Relaxed structures: Cr3Mo on amorphous Al2O3

The learned potential PET-MAD made the oxide and the electrode by melting and quenching. DFT then relaxed the atoms toward forces of 0.1 eV/Å.

A periodic stack of oxide and electrode (Al58Cr71Mo23O87), relaxed in r2SCAN:
239
Lattice="10.5 0 0 0 10.5 0 0 0 27.6299" pbc="T T T"
O 8.863 5.603 0.069
O 4.155 10 0.107
O 8.612 2.134 0.226
Al 1.398 2.778 0.231
O 6.175 6.521 0.328
O 8.572 8.135 0.307
Al 8.182 9.956 0.408
O 3.1 2.352 0.583
Al 4.383 1.097 0.703
O 0.039 3.838 0.716
Al 4.827 5.559 0.947
O 1.607 9.21 0.858
O 3.185 6.1 1.12
O 0.758 1.244 1.194
Al 10.226 5.475 1.273
Al 7.156 7.62 1.257
O 6.621 9.222 1.421
O 8.239 0.374 2.008
Al 8.666 2.091 1.979
O 5.376 1.158 2.174
O 5.48 4.926 2.418
O 0.817 6.116 2.528
O 7.373 3.226 2.559
Al 1.912 9.323 2.566
Al 2.504 6.319 2.694
Al 6.606 10.401 2.74
O 9.1 5.253 2.801
Al 7.342 5.027 2.943
O 7.141 6.914 2.871
Al 0.755 1.043 2.966
O 2.561 0.381 3.132
O 9.941 2.277 3.18
O 0.31 9.778 3.225
Al 5.929 2.436 3.254
O 2.763 7.944 3.307
O 3.028 5.078 3.808
Al 10.254 5.935 3.956
Al 4.85 5.036 4.092
O 5.921 9.315 4.051
O 6.828 1.188 4.177
Al 6.339 7.589 4.304
O 4.848 3.259 4.377
O 4.801 6.783 4.564
O 6.812 4.984 4.675
O 1.15 1.652 4.81
Al 10.328 2.832 4.813
O 10.25 7.384 4.825
Al 2.491 0.507 4.935
O 0.466 4.524 4.893
Al 0.156 9.068 4.864
Al 3.274 7.917 5.102
O 1.925 9.343 5.328
Al 2.173 4.867 5.361
O 4.126 0.958 5.548
O 9.403 9.992 5.644
Al 5.361 10.129 5.563
O 8.755 2.812 5.653
Al 7.503 1.505 5.765
O 7.278 7.736 5.787
Al 7.499 4.1 6.045
O 2.538 6.519 5.957
Al 4.533 2.665 6.112
O 4.334 8.863 6.214
O 3.051 3.674 6.275
O 6.357 2.779 6.417
Al 8.117 9.213 6.422
O 6.872 10.488 6.466
O 7.993 5.23 7.259
Al 7.377 6.866 7.359
Al 2.614 6.562 7.74
O 8.339 8.291 7.926
Cr 3.759 9.353 8.032
Mo 2.21 3.665 8.318
O 5.914 6.916 8.307
Cr 3.73 1.331 8.651
Mo 0.47 5.696 8.955
Cr 1.473 0.575 9.094
Mo 10.16 8.55 9.055
Cr 5.71 0.104 9.327
Cr 0.122 2.578 9.303
Mo 8.603 4.333 9.283
Cr 4.706 8.097 9.367
Cr 2.174 8.268 9.376
Mo 5.36 3.194 9.451
Cr 7.702 1.46 9.647
Cr 7.459 9.164 9.595
Cr 9.792 0.15 9.95
Mo 6.245 5.819 9.96
Mo 3.122 5.462 10.143
Cr 2.911 2.585 10.298
Cr 3.305 10.324 10.326
Cr 0.802 6.91 10.895
Mo 0.553 4.18 10.982
Cr 7.297 3.652 11.125
Cr 8.9 5.922 11.1
Cr 9.185 2.243 11.201
Cr 1.079 9.489 11.182
Cr 1.146 1.452 11.325
Cr 9.304 8.583 11.333
Cr 7.617 0.09 11.388
Mo 5.394 1.707 11.395
Cr 7.21 7.696 11.393
Mo 5.336 9.285 11.601
Cr 4.675 4.277 11.707
Cr 2.926 8.178 11.744
Cr 4.806 6.758 11.841
Cr 2.476 5.94 12.44
Cr 2.624 3.404 12.527
Mo 3.161 0.476 12.58
Cr 6.656 5.626 12.578
Cr 10.1 0.156 12.684
Cr 8.649 4.4 13.028
Cr 0.197 7.749 12.973
Cr 7.975 1.74 13.135
Cr 0.26 5.294 13.186
Cr 10.452 2.866 13.278
Cr 6.145 3.418 13.415
Cr 8.202 9.376 13.433
Cr 8.516 6.988 13.452
Mo 5.652 0.261 13.745
Cr 6.124 7.779 13.886
Cr 3.889 8.381 13.903
Cr 4.422 5.448 13.957
Cr 1.583 9.606 13.981
Cr 4.145 2.515 14.114
Cr 1.539 1.725 14.25
Cr 1.796 6.891 14.498
Cr 2.442 4.29 14.65
Mo 9.667 0.946 14.973
Cr 6.982 5.307 14.981
Cr 3.338 0.254 15.119
Cr 6.756 2.238 15.148
Cr 9.576 6.096 15.299
Mo 10.153 8.726 15.256
Cr 7.435 10.309 15.376
Mo 8.709 3.487 15.524
Cr 0.545 4.016 15.476
Cr 5.084 9.226 15.83
Cr 4.72 3.992 15.914
Cr 3.413 6.32 15.939
Cr 5.569 6.813 15.996
Mo 7.745 7.937 15.962
Cr 2.544 8.629 16.173
Cr 5.148 1.229 16.429
Cr 2.748 2.292 16.394
Cr 1.253 0.2 16.487
Cr 0.928 6.687 16.723
Cr 0.049 2.328 17.116
Cr 7.844 1.48 17.238
Cr 6.496 3.431 17.309
Mo 7.69 5.553 17.412
Mo 2.415 4.342 17.503
Mo 9.417 10.164 17.478
Cr 3.729 0.102 17.691
Mo 10.219 4.878 17.749
Cr 4.259 8.198 17.818
Mo 6.572 9.608 17.751
Cr 4.84 5.682 17.942
Cr 1.486 9.055 17.924
Mo 9.527 7.553 18.004
Cr 1.712 1.452 18.254
Cr 8.717 3.077 18.35
Cr 2.656 6.736 18.302
Mo 4.277 2.929 18.473
Cr 6.333 7.195 18.714
Cr 5.973 1.269 18.763
Al 6.347 4.618 19.641
O 2.09 6.267 19.988
O 9.748 7.603 20.098
O 6.197 1.445 20.577
O 4.827 3.889 20.598
Al 3.492 5.228 20.628
O 6.752 7.496 20.557
Al 0.6 6.68 20.801
O 7.326 4.297 21.1
Al 8.377 8.025 21.158
O 10.425 5.085 21.294
O 8.122 9.649 21.623
Al 5.897 2.895 21.748
O 4.079 6.646 21.708
Al 5.437 7.815 21.723
Al 6.827 0.251 21.757
Al 8.748 4.985 21.893
O 2.46 4.691 22.119
O 5.322 9.611 22.063
O 1.231 7.432 22.283
O 8.882 6.814 22.504
O 4.421 1.822 22.675
O 7.078 1.751 22.809
Al 0.711 4.376 22.835
Al 2.592 6.313 22.947
O 9.264 3.763 23.041
O 6.254 7.126 23.143
Al 4.194 10.392 23.225
O 5.732 3.906 23.279
O 2.49 0.529 23.519
Al 2.913 2.277 23.619
O 1.283 2.934 23.743
Al 5.554 5.559 23.738
Al 10.355 7.214 23.665
Al 8.356 2.524 24.012
O 0.945 5.785 23.984
O 3.37 8.774 23.987
Al 5.521 2.207 24.227
O 0.172 9.003 24.169
O 3.92 6.116 24.251
O 9.568 1.171 24.375
Al 1.828 9.635 24.365
O 5.257 0.376 24.572
Al 7.324 7.513 24.593
O 7.781 9.32 24.646
O 3.909 2.768 25.003
Al 9.377 10.006 24.994
Al 0.223 2.383 25.067
O 6.709 5.827 25.102
Al 4.161 7.64 25.101
O 7.02 2.37 25.168
O 9.112 7.15 25.164
O 5.748 8.232 25.547
Al 6.317 9.91 25.549
O 9.487 3.485 25.552
O 1.843 9.845 26.095
O 1.037 1.747 26.435
O 3.105 7.422 26.505
Al 3.849 3.243 26.739
Al 6.452 5.271 26.696
O 9.672 10.097 26.796
O 7.073 0.236 26.877
Al 6.995 2.102 26.929
O 2.236 4.219 26.851
Al 9.518 7.032 26.877
O 4.753 4.772 27.009
O 5.258 2.115 27.192
Al 9.024 3.803 27.206
O 7.23 3.88 27.21
Al 2.242 5.948 27.155
Al 2.855 9.025 27.279
Al 0.768 0.155 27.374
O 0.62 6.546 27.502

A periodic stack of oxide and electrode (Al58Cr71Mo23O87), relaxed in r2SCAN:
239
Lattice="10.5 0 0 0 10.5 0 0 0 27.3475" pbc="T T T"
O 7.07 2.379 0.107
O 2.407 1.89 0.286
O 6.881 7.492 0.33
O 2.401 9.924 0.414
Al 8.134 1.051 0.557
Al 2.173 8.113 0.582
O 5.1 3.591 0.89
Al 6.96 4.098 0.904
Al 1.348 4.671 0.949
Al 10.374 9.985 0.873
O 4.122 8.148 0.997
O 0.296 3.165 1.087
O 2.224 6.421 1.242
O 0.535 8.36 1.471
Al 2.458 0.812 1.665
O 10.344 5.385 1.714
O 8.9 0.203 1.928
O 6.681 5.508 2.065
Al 7.215 7.172 2.078
O 0.857 0.432 2.192
O 7.961 3.493 2.235
O 2.634 4.238 2.248
Al 4.103 3.28 2.33
Al 9.706 3.812 2.374
Al 0.011 6.967 2.44
Al 4.495 8.28 2.698
O 3.713 1.55 2.82
Al 2.706 5.896 2.852
O 8.791 7.266 2.89
O 6.237 8.385 2.957
Al 10.001 0.749 3.281
O 4.112 6.713 3.524
O 9.961 2.499 3.636
Al 6.943 4.416 3.618
O 5.063 3.966 3.675
O 1.261 6.455 3.696
O 3.765 9.544 3.689
O 9.101 4.928 4.203
Al 4.289 0.774 4.464
O 6.809 5.972 4.646
Al 8.516 6.663 4.642
Al 6.47 9.057 4.643
O 6.111 0.274 4.667
O 9.939 10.262 4.656
O 7.423 3.091 4.86
Al 9.184 3.34 4.984
O 2.46 3.47 5.134
Al 5.154 6.458 5.067
Al 4.153 3.737 5.282
O 7.91 8.382 5.259
Al 3.481 8.906 5.416
Al 1.146 6.64 5.473
O 10.015 7.268 5.462
O 5.143 8.185 5.496
O 4.897 2.173 5.575
Al 6.625 1.732 5.661
Al 9.532 8.992 5.712
O 3.406 0.084 5.944
O 2.336 7.783 5.863
O 4.424 5.282 6.109
O 10.118 3.041 6.449
Al 1.411 3.499 6.523
O 1.197 5.309 6.651
O 7.798 1.469 6.941
O 9.825 9.323 7.4
O 2.218 2.234 7.595
Al 3.167 0.624 7.664
Al 9.055 2.525 7.887
Mo 3.547 5.505 8.184
Mo 0.415 6.011 8.505
Mo 8.266 10.24 8.488
Mo 3.557 3.304 8.989
Cr 0.098 8.607 8.957
Cr 5.287 9.863 9.026
Mo 6.59 2.431 9.315
Cr 8.667 6.757 9.46
Cr 4.316 7.402 9.52
Mo 1.365 1.433 9.574
Cr 6.764 8.112 9.713
Mo 6.196 5.083 9.8
Cr 1.969 7.073 9.903
Cr 2.425 9.592 9.877
Mo 9.512 1.185 10.131
Mo 1.113 4.385 10.104
Mo 8.91 4.447 10.121
Mo 4.042 0.97 10.339
Cr 6.961 0.226 10.388
Cr 9.02 8.853 10.506
Mo 3.799 5.252 10.974
Cr 4.885 9.288 11.081
Cr 5.176 2.888 11.238
Cr 0.16 6.91 11.323
Cr 2.595 2.856 11.492
Mo 7.712 2.622 11.572
Cr 8.095 6.585 11.569
Cr 5.597 7.125 11.648
Cr 0.717 9.158 11.566
Cr 2.996 7.658 11.789
Cr 1.346 1.052 11.99
Cr 7.19 8.867 12.088
Cr 6.113 4.921 12.268
Cr 10.273 2.923 12.39
Mo 9.071 0.229 12.51
Cr 6.303 0.671 12.62
Mo 1.629 5.196 12.621
Cr 2.967 9.817 12.559
Cr 3.977 1.26 13.054
Cr 8.284 4.551 13.063
Cr 9.434 8.181 13.132
Cr 3.966 3.83 13.33
Cr 4.157 6.194 13.459
Cr 4.942 8.728 13.524
Cr 6.029 2.84 13.749
Cr 9.857 6.065 13.687
Cr 1.918 2.834 13.844
Mo 6.964 6.998 14.02
Mo 1.903 7.846 13.95
Cr 7.656 9.685 14.207
Cr 8.196 2.274 14.273
Cr 10.355 1.532 14.464
Cr 1.896 0.293 14.596
Cr 10.47 4.046 14.745
Cr 5.974 0.581 14.818
Cr 10.339 9.419 14.832
Cr 6.049 4.897 14.867
Cr 3.886 9.824 15.224
Cr 3.938 1.845 15.314
Cr 1.956 5.436 15.387
Cr 3.899 4.141 15.573
Mo 4.338 7.027 15.683
Mo 8.399 5.05 15.774
Cr 0.126 6.763 15.849
Cr 8.613 7.929 15.771
Cr 8.395 0.218 16.038
Cr 6.258 8.866 16.039
Cr 1.677 2.626 16.146
Cr 1.929 8.55 16.303
Mo 6.471 2.762 16.369
Cr 0.539 0.452 16.647
Cr 9.336 2.466 16.741
Cr 6.884 6.682 16.898
Cr 2.834 0.421 17.141
Mo 5.423 0.583 17.309
Cr 0.113 4.408 17.331
Cr 5.384 5.029 17.381
Cr 10.024 8.893 17.374
Cr 4.396 8.856 17.633
Cr 3.954 2.709 17.683
Cr 2.631 4.686 17.789
Cr 3.214 6.993 17.787
Cr 0.907 6.731 17.915
Cr 7.556 9.206 18.015
Cr 9.13 6.71 18.068
Mo 8.101 4.218 18.163
Cr 9.567 0.739 18.381
Cr 7.537 1.186 18.371
Cr 1.797 9.294 18.412
Mo 1.132 2.524 18.452
Cr 5.818 7.475 18.712
Cr 5.742 3.063 18.994
Cr 4.287 5.138 19.184
Cr 10.023 5.141 19.4
Al 3.948 0.062 19.696
O 7.541 8.304 19.93
O 10.218 1.481 20.056
O 7.126 1.906 20.09
O 2.243 10.124 20.129
Al 8.817 2.672 20.348
Al 8.589 9.78 20.413
O 4.548 1.587 20.504
O 5.112 4.059 20.692
Al 8.402 6.865 20.718
O 5.232 6.803 20.793
O 1.883 2.325 20.856
O 5.124 9.828 20.925
Al 1.002 0.512 21.018
Al 3.627 2.954 21.125
Al 6.131 0.866 21.241
O 10.247 4.653 21.328
O 10.158 9.726 21.382
O 2.731 4.606 21.633
Al 5.905 5.351 21.575
Al 1.186 3.748 21.704
O 7.648 5.481 21.743
Al 4.853 8.289 21.692
O 7.73 0.054 21.834
O 8.873 2.705 22.183
O 8.626 7.765 22.329
O 6.39 2.018 22.611
Al 8.938 4.477 22.688
O 1.602 0.34 22.753
O 3.449 8.54 22.823
O 3.846 2.852 22.996
Al 9.623 9.188 23.025
Al 8.029 1.368 23.133
Al 3.558 4.602 23.178
O 5.222 5.231 23.24
O 5.854 8.355 23.153
O 1.063 3.087 23.386
Al 2.05 9.312 23.551
Al 7.415 7.829 23.666
Al 5.179 2.095 23.827
O 9.721 0.548 23.887
Al 0.798 1.419 23.902
O 0.54 8.473 23.944
O 10.081 5.149 23.984
O 5.104 0.383 24.171
O 7.816 4.192 24.177
Al 4.547 9.2 24.2
O 2.497 5.281 24.36
O 8.476 8.945 24.508
Al 0.979 4.298 24.747
Al 6.269 4.895 24.684
O 7.508 0.976 24.829
O 7.003 6.587 24.891
O 2.957 9.724 25.014
O 5.404 3.326 25.228
Al 9.036 4.655 25.428
O 1.49 1.382 25.496
Al 0.151 7.862 25.626
Al 8.874 10.402 25.597
Al 6.15 0.083 25.73
O 5.431 8.908 25.749
O 10.246 3.41 25.781
Al 2.804 5.972 25.996
O 9.514 6.532 26.081
O 4.496 6.271 26.234
Al 2.877 0.508 26.336
O 1.795 7.447 26.261
Al 7.826 6.678 26.459
O 10.102 9.272 26.531
O 4.718 0.967 26.6
O 1.787 4.64 26.573
O 7.631 4.902 26.745
Al 0.623 2.266 26.924
Al 5.392 2.548 26.85
O 7.485 10.255 26.909
Al 5.189 7.696 26.984
O 9.746 1.065 27.055

A periodic stack of oxide and electrode (Al58Cr71Mo23O87), relaxed in r2SCAN:
239
Lattice="10.5 0 0 0 10.5 0 0 0 27.6633" pbc="T T T"
O 6.179 0.234 0.176
O 0.674 0.999 0.168
O 5.816 7.621 0.306
O 8.345 2.13 0.356
Al 6.554 6.069 0.493
Al 6.762 9.064 0.52
Al 9.524 7.346 0.672
Al 2.171 1.579 1.14
Al 9.852 1.687 1.105
Al 3.494 6.25 1.1
O 5.04 5.208 1.187
Al 2.022 8.909 1.334
O 8.089 6.502 1.487
Al 7.159 1.093 1.582
O 0.532 7.856 1.628
O 3.119 2.953 1.794
O 6.012 2.352 1.967
O 2.248 0.018 2.113
Al 4.82 3.561 2.077
O 3.284 7.84 2.107
O 2.248 5.418 2.158
O 7.07 9.715 2.167
O 0.583 2.268 2.348
O 8.861 1.028 2.444
Al 1.127 6.594 2.866
Al 8.338 6.078 3.139
Al 2.426 3.75 3.242
O 10.095 5.815 3.193
O 4.202 4.234 3.647
Al 10.007 1.467 3.677
O 8.03 4.431 3.707
Al 7.072 9.153 3.825
Al 2.148 0.399 3.851
Al 3.633 8.042 3.937
O 7.97 7.514 4.11
O 2.657 2.046 4.206
O 5.466 8.498 4.227
O 1.772 7.439 4.272
Al 9.969 4.454 4.384
O 0.455 0.166 4.463
O 1.306 4.434 4.52
O 3.165 9.686 4.587
O 9.774 2.722 4.839
O 7.63 10.386 4.926
Al 4.547 5.008 5.181
O 4.136 6.724 5.179
O 5.442 1.828 5.323
Al 7.58 4.152 5.439
Al 3.809 2.174 5.57
O 9.03 5.358 5.731
O 6.125 4.948 5.823
Al 8.488 7.095 5.813
Al 5.441 7.784 5.885
O 9.932 8.107 5.939
Al 6.841 1.067 5.979
Al 1.151 7.478 5.965
Al 10.484 9.844 6.066
O 3.473 3.9 6.165
Al 1.739 4.409 6.281
O 7.829 2.628 6.378
Al 3.12 9.829 6.394
O 1.552 9.097 6.586
O 3.059 1.037 6.695
Al 9.637 2.349 6.734
O 6.968 7.378 6.656
O 1.591 6.061 6.847
O 4.562 8.968 6.863
O 9.829 0.61 7.033
O 0.622 3.301 6.973
O 6.564 0.205 7.517
Mo 6.58 5.931 8.288
Mo 4.317 4.109 8.404
Al 5.209 9.765 8.377
Mo 3.297 1.51 8.73
Mo 7.89 3.715 8.797
Cr 7.686 0.039 9.033
Mo 0.187 3.584 9.041
Mo 1.954 5.7 9.026
Cr 9.624 0.772 9.174
Cr 5.47 1.736 9.597
Cr 9.634 5.608 9.601
Cr 4.668 5.991 9.746
Cr 1.345 1.508 9.999
Mo 8.78 8.309 10.06
Cr 6.03 3.75 10.183
Cr 3.315 3.636 10.336
Cr 3.127 8.025 10.27
Cr 5.601 8.103 10.297
Cr 3.636 10.335 10.323
Cr 0.858 7.067 10.484
Cr 0.854 9.798 10.626
Cr 6.386 10.192 10.727
Mo 7.073 5.934 10.783
Cr 7.62 1.747 10.879
Cr 8.683 3.771 11.116
Cr 10.198 1.935 11.488
Mo 0.977 4.099 11.508
Cr 2.812 6.004 11.466
Cr 8.915 10.451 11.503
Cr 9.264 6.184 11.817
Mo 2.46 1.259 12.072
Mo 5.027 1.985 12.112
Cr 4.981 4.821 12.051
Cr 7.462 8.347 12.115
Cr 4.943 7.229 12.31
Cr 10.126 8.482 12.261
Mo 2.345 8.622 12.524
Mo 4.755 9.629 12.608
Cr 6.983 3.568 12.673
Cr 2.958 3.852 12.939
Cr 0.37 0.082 13.088
Cr 6.872 0.453 13.076
Mo 0.899 6.372 13.221
Cr 9.598 4.377 13.418
Cr 6.817 6.023 13.377
Mo 8.693 1.931 13.647
Cr 0.884 2.196 13.762
Cr 3.515 6.008 13.808
Cr 8.745 9.687 13.938
Mo 8.86 7.069 14.153
Cr 5.117 4.011 14.336
Cr 6.576 8.446 14.349
Cr 3.547 2.029 14.455
Cr 1.431 4.255 14.543
Cr 2.28 0.022 14.661
Cr 3.855 8.593 14.758
Cr 5.096 0.247 14.887
Cr 6.342 2.17 14.876
Cr 7.773 4.434 14.941
Mo 0.638 8.64 14.885
Cr 5.361 6.336 15.116
Cr 10.121 0.748 15.524
Cr 10 3.301 15.606
Cr 7.509 0.003 15.674
Mo 2.214 6.572 15.694
Cr 10.086 5.825 15.863
Cr 1.818 2.162 16.104
Mo 3.316 4.311 16.26
Cr 7.437 6.651 16.302
Cr 9.113 8.576 16.257
Cr 7.963 2.387 16.535
Cr 5.621 8.71 16.553
Cr 3.722 0.305 16.74
Cr 4.892 2.421 16.656
Cr 6.11 4.404 16.784
Cr 2.841 8.649 17.044
Cr 0.769 4.544 17.195
Cr 0.974 10.436 17.179
Cr 0.585 7.477 17.343
Cr 6.17 0.557 17.402
Cr 8.619 4.728 17.426
Cr 4.406 6.618 17.401
Cr 8.849 0.291 17.595
Mo 10.024 2.356 17.912
Cr 7.434 8.719 17.999
Mo 2.384 2.244 18.306
Cr 9.211 6.603 18.394
Cr 6.881 3.168 18.455
Mo 6.563 6.537 18.55
Cr 10.212 9.088 18.507
Mo 4.296 4.41 18.552
Cr 2.71 6.993 18.601
Cr 4.91 9.073 18.597
Cr 4.537 1.413 18.759
Cr 2.71 9.97 18.761
Al 8.275 10.063 20.19
O 9.417 6.326 20.315
O 0 9.029 20.392
Al 8.323 2.193 20.527
O 6.743 6.139 20.635
O 2.833 6.783 20.618
O 6.996 3.499 20.658
O 9.488 0.836 20.776
O 3.84 4.16 20.84
O 2.397 10.11 20.816
O 7.15 0.773 20.931
O 4.655 1.475 20.877
Al 8.208 5.039 20.89
Al 3.254 8.489 20.913
Al 0.563 0.111 21.046
O 1.314 1.95 20.973
O 5.109 8.977 20.961
Al 5.297 3.189 21.097
Al 2.928 1.292 21.165
O 9.349 3.562 21.202
Al 6.498 7.791 21.179
Al 9.624 7.802 21.252
O 8.055 8.662 21.422
Al 5.664 0.119 21.46
Al 2.844 5.366 21.644
Al 0.435 3.222 21.829
O 1.138 4.871 22.124
O 8.543 5.715 22.688
O 0.132 7.529 22.725
O 3.007 8.268 22.716
O 0.696 10.208 22.8
O 5.329 2.997 22.897
O 2.977 1.372 22.983
O 6.035 7.46 22.953
Al 10.345 5.825 23.051
O 5.426 0.118 23.172
O 3.795 5.625 23.21
O 0.401 2.58 23.48
Al 4.302 7.327 23.526
Al 1.385 8.629 23.58
Al 1.448 0.959 23.808
Al 7.257 6.393 23.806
Al 4.531 1.63 23.859
Al 4.854 4.33 23.986
O 6.193 5.247 24.506
O 10.494 5.253 24.71
Al 5.533 9.708 24.722
O 3.857 3.134 24.872
O 2.017 9.832 24.869
O 1.703 7.308 24.973
O 4.388 8.289 25.046
Al 0.219 3.387 25.077
O 8.369 6.978 25.119
O 7.067 9.39 25.343
O 4.727 0.638 25.395
O 1.307 1.675 25.492
O 10.047 9.624 25.746
O 9.117 3.603 25.843
Al 8.571 8.731 25.788
Al 9.001 5.487 25.979
Al 2.814 8.306 25.957
Al 2.679 2.736 26.079
Al 1.32 5.96 26.137
O 1.576 4.121 26.193
Al 0.975 10.43 26.324
O 6.068 2.755 26.562
Al 7.656 3.269 26.85
Al 5.151 1.363 26.939
O 7.564 5.07 27.093
O 10.233 6.267 27.089
O 2.752 6.649 27.172
O 2.133 9.294 27.3
O 3.355 1.71 27.358
O 8.444 8.549 27.601

A periodic stack of oxide and electrode (Al58Cr71Mo23O87), relaxed in r2SCAN:
239
Lattice="10.5 0 0 0 10.5 0 0 0 26.9234" pbc="T T T"
O 7.874 3.073 0.251
O 7.95 0.508 0.413
Al 4.817 5.182 0.361
Al 7.587 6.999 0.356
O 5.215 3.39 0.573
O 5.841 6.555 0.621
O 3.081 5.327 0.774
O 3.675 8.496 0.938
O 4.409 0.74 1.019
O 0.579 6.298 1.139
Al 2.043 7.502 1.053
O 6.878 8.745 1.23
Al 2.784 10.12 1.217
Al 0.687 2.037 1.336
Al 6.694 3.233 1.595
O 1.328 9.068 1.7
O 1.503 3.452 1.837
Al 5.228 8.066 1.762
O 2.003 1.044 2.037
O 8.422 6.966 1.953
Al 8.377 0.865 2.054
O 9.746 1.959 2.415
Al 2.021 5.093 2.357
O 6.794 1.643 2.463
O 6.611 4.613 2.546
O 9.136 9.913 2.507
Al 5.214 0.795 2.612
Al 9.991 6.373 2.578
O 2.533 6.802 2.676
Al 8.126 8.549 2.693
O 5.171 9.588 2.965
Al 2.597 2.497 3.121
O 5.17 7.063 3.326
O 3.221 4.183 3.414
Al 0.622 9.185 3.381
O 0.481 5.255 3.534
O 4.19 1.744 3.668
O 9.956 7.822 3.662
Al 6.403 5.761 3.825
Al 10.287 1.613 4.075
Al 3.321 7.388 4.167
O 7.435 8.634 4.346
O 2.13 8.783 4.31
O 1.375 2.264 4.413
O 0.158 10.446 4.537
O 7.917 6.111 4.622
Al 5.733 9.133 4.613
Al 3.774 4.581 5.043
O 8.829 1.533 5.078
Al 8.864 7.485 5.138
O 5.479 5.03 5.199
Al 0.936 5.388 5.243
O 5.896 0.31 5.257
O 2.68 5.984 5.259
O 4.289 8.473 5.417
Al 4.576 1.676 5.489
Al 2.801 9.46 5.831
Al 7.273 1.258 5.885
O 3.136 0.679 6.023
O 6.171 2.616 6.048
O 3.489 3.115 5.964
O 10.328 6.535 5.992
Al 9.746 0.127 6.115
Al 1.889 2.177 6.197
O 0.79 3.92 6.245
O 9.456 8.823 6.331
Al 6.53 4.355 6.534
O 0.498 1.146 6.912
O 8.354 4.365 6.9
O 1.674 8.824 7.039
O 8.154 0.302 7.124
Al 0.214 7.769 7.21
Al 10 3.802 7.436
Cr 8.399 6.114 8.088
Mo 8.287 8.811 8.26
Cr 6.553 6.254 8.67
Cr 0.715 1.411 8.832
Cr 7.661 3.902 8.912
Mo 5.882 8.917 8.933
Cr 1.773 8.674 8.961
Mo 7.9 1.069 9.108
Mo 4.865 4.12 9.148
Cr 2.117 3.12 9.261
Cr 2.909 6.374 9.304
Cr 3.16 0.867 9.552
Cr 9.843 2.931 9.626
Cr 10.389 7.419 9.734
Cr 5.466 0.719 9.925
Cr 3.686 8.982 9.954
Mo 0.664 5.033 10.23
Cr 8.597 5.185 10.341
Cr 9.501 9.404 10.328
Cr 4.72 6.842 10.485
Mo 7.613 7.457 10.639
Cr 7.14 2.744 10.723
Cr 4.283 2.516 10.912
Cr 5.993 4.918 10.876
Mo 1.376 9.848 11.031
Cr 9.693 1.338 11.134
Cr 3.21 4.707 11.243
Cr 2.106 7.039 11.156
Cr 7.675 0.02 11.258
Cr 5.73 9.189 11.284
Mo 1.52 2.413 11.369
Cr 3.663 0.264 11.923
Cr 9.482 3.692 12.04
Cr 10.405 7.51 12.159
Cr 5.989 1.166 12.384
Cr 3.657 8.27 12.428
Cr 0.788 4.886 12.664
Cr 6.095 7.129 12.69
Cr 8.006 8.696 12.689
Cr 5.449 3.411 12.819
Cr 7.41 4.603 12.843
Cr 8.178 2.076 13.04
Mo 9.888 10.41 12.979
Cr 4.493 5.547 13.075
Cr 2.832 3.329 13.259
Cr 8.681 6.435 13.263
Cr 1.894 0.815 13.374
Cr 1.639 8.711 13.46
Cr 5.467 9.475 13.495
Cr 2.42 6.171 13.656
Cr 0.294 2.427 13.815
Mo 4.441 1.357 14.24
Cr 7.345 0.023 14.286
Mo 9.253 4.168 14.745
Cr 0.365 6.538 14.669
Cr 4.425 7.556 14.677
Cr 6.959 7.922 14.699
Cr 6.408 5.45 14.752
Mo 9.624 8.81 14.842
Cr 3.257 9.758 14.8
Mo 6.735 2.773 15.023
Cr 4.138 3.796 15.031
Cr 1.534 4.303 15.046
Cr 9.084 1.3 15.218
Cr 0.794 0.205 15.419
Cr 2.364 1.952 15.595
Cr 1.816 7.898 15.831
Cr 8.655 6.645 15.881
Cr 3.499 5.871 16.01
Mo 5.475 9.816 16.144
Mo 0.071 2.828 16.593
Cr 7.848 4.776 16.723
Cr 7.818 8.894 16.728
Cr 7.489 0.631 16.849
Cr 6.012 6.956 16.85
Cr 5.427 4.26 16.911
Mo 0.395 5.666 16.893
Cr 4.731 1.743 16.986
Cr 7.968 2.645 17.165
Cr 2.807 3.949 17.158
Cr 3.99 8.229 17.183
Cr 10.428 8.423 17.154
Mo 2.429 10.155 17.175
Mo 10.008 0.28 17.596
Cr 8.236 6.958 17.971
Mo 2.242 1.954 18.077
Cr 4.4 5.856 18.076
Mo 2.14 7.22 18.131
Cr 6.76 4.996 18.6
Cr 4.419 0.016 18.706
Cr 4.803 2.946 18.65
Mo 5.953 8.541 18.959
Mo 8.251 9.441 19.024
Mo 6.561 0.878 19.062
O 9.463 6.008 19.389
Al 10.137 7.597 19.641
O 10.248 0.427 19.886
Al 1.262 9.955 20.093
O 2.993 0.021 20.32
O 7.382 4.364 20.253
O 1.288 8.067 20.254
Al 9.055 4.752 20.485
Al 3.736 1.673 20.661
O 7.528 1.844 20.68
O 10.034 3.208 20.726
Al 9.258 1.57 20.766
O 9.007 8.422 20.817
O 5.007 3.104 20.88
O 6.104 7.695 20.942
O 1.082 5.594 21.233
O 2.539 3.012 21.27
Al 1.036 3.836 21.422
Al 6.677 3.269 21.541
Al 2.175 7.013 21.509
O 3.706 5.835 21.632
Al 3.855 4.114 21.768
O 3.484 8.272 21.753
Al 7.557 8.316 21.778
Al 4.828 7.172 22.017
O 1.298 10.18 22.011
O 9.159 5.35 22.132
Al 3.082 9.927 22.227
O 4.003 0.962 22.401
O 9.235 0.886 22.489
O 6.551 4.738 22.666
O 6.909 9.56 22.948
O 6.539 2.043 23.047
Al 0.193 5.799 22.975
Al 0.238 0.316 23.217
O 0.826 4.095 23.161
O 1.327 7.212 23.152
O 7.749 7.321 23.216
Al 7.611 0.649 23.296
O 4.318 3.686 23.428
Al 8.01 5.622 23.456
Al 4.849 1.989 23.56
O 5.279 6.95 23.739
Al 5.4 5.088 24.138
O 3.06 9.361 24.05
O 0.909 1.649 24.251
Al 6.604 8.18 24.322
O 9.728 5.902 24.486
Al 1.59 8.335 24.514
Al 0.38 3.326 24.635
O 0.437 9.727 24.635
O 7.985 0.496 25
O 7.02 5.079 25.006
O 9.186 3.102 25.09
O 4.654 1.28 25.172
Al 4.052 10.064 25.334
O 5.641 9.334 25.484
O 4.269 5.018 25.573
Al 1.107 0.578 25.659
O 0.983 4.563 25.809
O 7.722 8.088 25.82
Al 8.251 4.34 25.985
O 1.414 7.415 26.03
Al 8.669 1.668 26.172
Al 2.666 4.4 26.227
Al 0.056 6.107 26.199
O 2.7 2.676 26.349
Al 7.193 9.697 26.437
O 2.558 10.387 26.353
O 10.479 1.398 26.757
Al 4.248 2.055 26.759
O 8.858 5.726 26.823
